Relaxed structures from a DFT study of CH3CHCH adsorbed on Cu(111)

They can include metastable forms and reference structures, such as a clean host or a free molecule. Learned potentials proposed many of the starting structures, and made any amorphous part.

A slab (C3Cu64H5), relaxed in rev-vdW-DF2 with the first 32 atoms held:
72
Lattice="10.2041 0 0 -5.102 8.837 0 0 0 25" pbc="T T F"
Cu 1.276 0.736 6
Cu 3.826 0.736 6
Cu 6.378 0.736 6
Cu 8.929 0.736 6
Cu 0 2.946 6
Cu 2.551 2.946 6
Cu 5.102 2.946 6
Cu 7.653 2.946 6
Cu -1.276 5.155 6
Cu 1.275 5.155 6
Cu 3.826 5.155 6
Cu 6.378 5.155 6
Cu -2.551 7.364 6
Cu 0 7.364 6
Cu 2.551 7.364 6
Cu 5.102 7.364 6
Cu 0 0 8.083
Cu 2.551 0 8.083
Cu 5.102 0 8.083
Cu 7.653 0 8.083
Cu -1.276 2.209 8.083
Cu 1.275 2.209 8.083
Cu 3.826 2.209 8.083
Cu 6.378 2.209 8.083
Cu -2.551 4.418 8.083
Cu 0 4.418 8.083
Cu 2.551 4.418 8.083
Cu 5.102 4.418 8.083
Cu -3.827 6.628 8.083
Cu -1.276 6.628 8.083
Cu 1.276 6.628 8.083
Cu 3.826 6.628 8.083
Cu 5.072 1.496 10.139
Cu -1.312 3.696 10.136
Cu 1.25 3.7 10.14
Cu 3.8 3.697 10.137
Cu 6.344 3.696 10.14
Cu -2.583 5.906 10.14
Cu 2.522 5.908 10.146
Cu -1.303 8.122 10.143
Cu 1.246 8.123 10.143
Cu -0.03 1.48 10.172
Cu 2.494 1.48 10.182
Cu 7.648 1.475 10.181
Cu -0.032 5.91 10.15
Cu 5.069 5.926 10.162
Cu -3.859 8.129 10.157
Cu 3.794 8.122 10.151
Cu 3.804 0.76 12.201
Cu 6.326 0.76 12.207
Cu -0.043 3.018 12.153
Cu 2.52 2.985 12.194
Cu 5.064 2.971 12.209
Cu 7.609 2.977 12.205
Cu -1.318 5.178 12.214
Cu 1.235 5.18 12.215
Cu 3.782 5.173 12.2
Cu 6.34 5.174 12.201
Cu -2.561 7.367 12.18
Cu -0.041 7.387 12.216
Cu 2.474 7.367 12.185
Cu 5.058 7.369 12.213
Cu 8.858 0.747 12.329
Cu 1.273 0.762 12.312
C 10.072 0.154 13.8
H 4.996 7.954 14.213
H 0.476 2.104 14.452
C 0.553 1.02 14.619
C 1.328 0.62 15.835
H 2.349 1.033 15.798
H -3.704 8.364 15.932
H 0.856 1.028 16.744

A slab (C3Cu64H5), relaxed in rev-vdW-DF2 with the first 32 atoms held:
72
Lattice="10.2041 0 0 -5.102 8.837 0 0 0 25" pbc="T T F"
Cu 1.276 0.736 6
Cu 3.826 0.736 6
Cu 6.378 0.736 6
Cu 8.929 0.736 6
Cu 0 2.946 6
Cu 2.551 2.946 6
Cu 5.102 2.946 6
Cu 7.653 2.946 6
Cu -1.276 5.155 6
Cu 1.275 5.155 6
Cu 3.826 5.155 6
Cu 6.378 5.155 6
Cu -2.551 7.364 6
Cu 0 7.364 6
Cu 2.551 7.364 6
Cu 5.102 7.364 6
Cu 0 0 8.083
Cu 2.551 0 8.083
Cu 5.102 0 8.083
Cu 7.653 0 8.083
Cu -1.276 2.209 8.083
Cu 1.275 2.209 8.083
Cu 3.826 2.209 8.083
Cu 6.378 2.209 8.083
Cu -2.551 4.418 8.083
Cu 0 4.418 8.083
Cu 2.551 4.418 8.083
Cu 5.102 4.418 8.083
Cu -3.827 6.628 8.083
Cu -1.276 6.628 8.083
Cu 1.276 6.628 8.083
Cu 3.826 6.628 8.083
Cu 2.518 1.497 10.142
Cu 1.248 3.698 10.137
Cu 3.791 3.699 10.139
Cu 6.347 3.7 10.144
Cu -0.028 5.905 10.147
Cu 5.07 5.906 10.137
Cu -3.853 8.128 10.137
Cu -1.306 8.123 10.14
Cu -0.056 1.485 10.185
Cu 5.086 1.486 10.161
Cu 7.628 1.488 10.154
Cu -1.302 3.698 10.15
Cu -2.58 5.912 10.152
Cu 2.518 5.935 10.18
Cu 1.257 8.114 10.161
Cu 3.788 8.126 10.17
Cu 1.247 0.762 12.205
Cu 3.782 0.763 12.204
Cu 6.32 0.77 12.216
Cu -0.028 2.986 12.208
Cu 2.514 2.969 12.212
Cu 5.061 2.977 12.205
Cu 7.617 3.012 12.187
Cu -1.312 5.183 12.22
Cu 1.23 5.163 12.203
Cu 3.797 5.163 12.195
Cu 6.342 5.177 12.213
Cu -2.584 7.391 12.215
Cu -0.069 7.372 12.182
Cu 5.114 7.367 12.151
Cu 8.9 0.803 12.324
Cu 2.496 7.35 12.304
C 7.794 0.032 13.784
H 6.873 0.508 14.201
H 4.07 7.35 14.422
C 3.07 7.789 14.555
H 2.194 6.15 15.638
C 2.29 7.245 15.712
H 1.282 7.681 15.761
H 2.814 7.455 16.66

A slab (C3Cu64H5), relaxed in rev-vdW-DF2 with the first 32 atoms held:
72
Lattice="10.2041 0 0 -5.102 8.837 0 0 0 25" pbc="T T F"
Cu 1.276 0.736 6
Cu 3.826 0.736 6
Cu 6.378 0.736 6
Cu 8.929 0.736 6
Cu 0 2.946 6
Cu 2.551 2.946 6
Cu 5.102 2.946 6
Cu 7.653 2.946 6
Cu -1.276 5.155 6
Cu 1.275 5.155 6
Cu 3.826 5.155 6
Cu 6.378 5.155 6
Cu -2.551 7.364 6
Cu 0 7.364 6
Cu 2.551 7.364 6
Cu 5.102 7.364 6
Cu 0 0 8.083
Cu 2.551 0 8.083
Cu 5.102 0 8.083
Cu 7.653 0 8.083
Cu -1.276 2.209 8.083
Cu 1.275 2.209 8.083
Cu 3.826 2.209 8.083
Cu 6.378 2.209 8.083
Cu -2.551 4.418 8.083
Cu 0 4.418 8.083
Cu 2.551 4.418 8.083
Cu 5.102 4.418 8.083
Cu -3.827 6.628 8.083
Cu -1.276 6.628 8.083
Cu 1.276 6.628 8.083
Cu 3.826 6.628 8.083
Cu -1.304 3.703 10.143
Cu -2.583 5.912 10.137
Cu -0.035 5.912 10.133
Cu -3.856 8.117 10.14
Cu -1.311 8.122 10.139
Cu 1.243 8.118 10.139
Cu 3.8 8.122 10.149
Cu -0.026 1.493 10.153
Cu 2.516 1.504 10.169
Cu 5.066 1.498 10.153
Cu 7.626 1.49 10.15
Cu 1.267 3.688 10.168
Cu 3.79 3.707 10.161
Cu 6.337 3.699 10.156
Cu 2.537 5.901 10.164
Cu 5.055 5.903 10.177
Cu 3.791 0.718 12.191
Cu 1.23 0.751 12.205
Cu 6.344 0.756 12.205
Cu 8.89 0.765 12.221
Cu -0.04 2.966 12.205
Cu 5.081 2.967 12.209
Cu 7.624 2.967 12.207
Cu -1.316 5.178 12.209
Cu 1.19 5.201 12.157
Cu 6.375 5.193 12.191
Cu -2.591 7.386 12.21
Cu -0.039 7.39 12.204
Cu 2.512 7.406 12.193
Cu 5.069 7.408 12.206
Cu 2.52 2.928 12.33
Cu 3.813 5.211 12.304
C 3.607 3.71 13.801
H 4.524 3.238 14.228
H 2.213 5.226 14.41
C 3.209 4.786 14.565
C 3.965 5.334 15.737
H 4.073 6.427 15.653
H 4.966 4.889 15.817
H 3.413 5.141 16.672

A slab (C3Cu64H5), relaxed in rev-vdW-DF2 with the first 32 atoms held:
72
Lattice="10.2041 0 0 -5.102 8.837 0 0 0 25" pbc="T T F"
Cu 1.276 0.736 6
Cu 3.826 0.736 6
Cu 6.378 0.736 6
Cu 8.929 0.736 6
Cu 0 2.946 6
Cu 2.551 2.946 6
Cu 5.102 2.946 6
Cu 7.653 2.946 6
Cu -1.276 5.155 6
Cu 1.275 5.155 6
Cu 3.826 5.155 6
Cu 6.378 5.155 6
Cu -2.551 7.364 6
Cu 0 7.364 6
Cu 2.551 7.364 6
Cu 5.102 7.364 6
Cu 0 0 8.083
Cu 2.551 0 8.083
Cu 5.102 0 8.083
Cu 7.653 0 8.083
Cu -1.276 2.209 8.083
Cu 1.275 2.209 8.083
Cu 3.826 2.209 8.083
Cu 6.378 2.209 8.083
Cu -2.551 4.418 8.083
Cu 0 4.418 8.083
Cu 2.551 4.418 8.083
Cu 5.102 4.418 8.083
Cu -3.827 6.628 8.083
Cu -1.276 6.628 8.083
Cu 1.276 6.628 8.083
Cu 3.826 6.628 8.083
Cu -0.031 1.491 10.144
Cu 7.624 1.494 10.137
Cu -1.308 3.704 10.139
Cu -2.578 5.907 10.137
Cu -0.037 5.908 10.142
Cu 2.517 5.907 10.14
Cu 5.076 5.909 10.147
Cu 1.238 8.11 10.137
Cu 2.526 1.488 10.155
Cu 5.061 1.494 10.17
Cu 1.256 3.69 10.161
Cu 3.805 3.692 10.16
Cu 6.324 3.69 10.18
Cu -3.853 8.116 10.15
Cu -1.314 8.143 10.186
Cu 3.794 8.116 10.152
Cu 1.2 0.735 12.187
Cu 6.381 0.725 12.151
Cu 8.892 0.756 12.213
Cu -0.047 2.966 12.205
Cu 2.493 2.98 12.217
Cu 7.632 2.968 12.195
Cu -1.314 5.176 12.212
Cu 1.23 5.18 12.204
Cu 3.785 5.212 12.182
Cu 6.348 5.192 12.203
Cu -2.6 7.37 12.208
Cu -0.037 7.376 12.205
Cu 2.511 7.38 12.215
Cu 5.059 7.383 12.22
Cu 3.755 0.728 12.327
Cu 5.087 3.003 12.303
C 3.871 2.073 13.781
H 2.998 2.631 14.2
H 5.879 1.65 14.416
C 4.999 2.297 14.545
H 5.985 3.88 15.618
C 5.08 3.256 15.694
H 4.202 3.916 15.731
H 5.151 2.705 16.647

A slab (C3Cu64H5), relaxed in rev-vdW-DF2 with the first 32 atoms held:
72
Lattice="10.2041 0 0 -5.102 8.837 0 0 0 25" pbc="T T F"
Cu 1.276 0.736 6
Cu 3.826 0.736 6
Cu 6.378 0.736 6
Cu 8.929 0.736 6
Cu 0 2.946 6
Cu 2.551 2.946 6
Cu 5.102 2.946 6
Cu 7.653 2.946 6
Cu -1.276 5.155 6
Cu 1.275 5.155 6
Cu 3.826 5.155 6
Cu 6.378 5.155 6
Cu -2.551 7.364 6
Cu 0 7.364 6
Cu 2.551 7.364 6
Cu 5.102 7.364 6
Cu 0 0 8.083
Cu 2.551 0 8.083
Cu 5.102 0 8.083
Cu 7.653 0 8.083
Cu -1.276 2.209 8.083
Cu 1.275 2.209 8.083
Cu 3.826 2.209 8.083
Cu 6.378 2.209 8.083
Cu -2.551 4.418 8.083
Cu 0 4.418 8.083
Cu 2.551 4.418 8.083
Cu 5.102 4.418 8.083
Cu -3.827 6.628 8.083
Cu -1.276 6.628 8.083
Cu 1.276 6.628 8.083
Cu 3.826 6.628 8.083
Cu -0.035 1.49 10.139
Cu 2.517 1.491 10.138
Cu 5.079 1.489 10.142
Cu 7.625 1.49 10.138
Cu 1.244 3.702 10.144
Cu 6.348 3.697 10.142
Cu -0.028 5.916 10.149
Cu 2.522 5.919 10.144
Cu 5.072 5.915 10.143
Cu 3.793 8.127 10.139
Cu -1.307 3.718 10.161
Cu 3.797 3.703 10.151
Cu -2.58 5.921 10.16
Cu -3.833 8.109 10.182
Cu -1.307 8.107 10.176
Cu 1.219 8.11 10.185
Cu 1.229 0.779 12.198
Cu 3.793 0.81 12.154
Cu 6.347 0.776 12.202
Cu 8.888 0.767 12.21
Cu -0.034 2.967 12.2
Cu 2.512 2.973 12.213
Cu 5.066 2.973 12.215
Cu 7.614 2.968 12.203
Cu -1.313 5.162 12.209
Cu 1.275 5.162 12.185
Cu 3.793 5.181 12.215
Cu 6.311 5.158 12.18
Cu 2.525 7.392 12.206
Cu 5.043 7.393 12.202
Cu -2.635 7.389 12.319
Cu -0.003 7.386 12.325
C -1.209 6.781 13.785
H -1.244 5.737 14.185
H -1.844 8.718 14.456
C -1.945 7.631 14.584
H -3.776 7.657 15.713
H -2.884 6.111 15.798
C -2.773 7.204 15.757
H -2.311 7.548 16.698
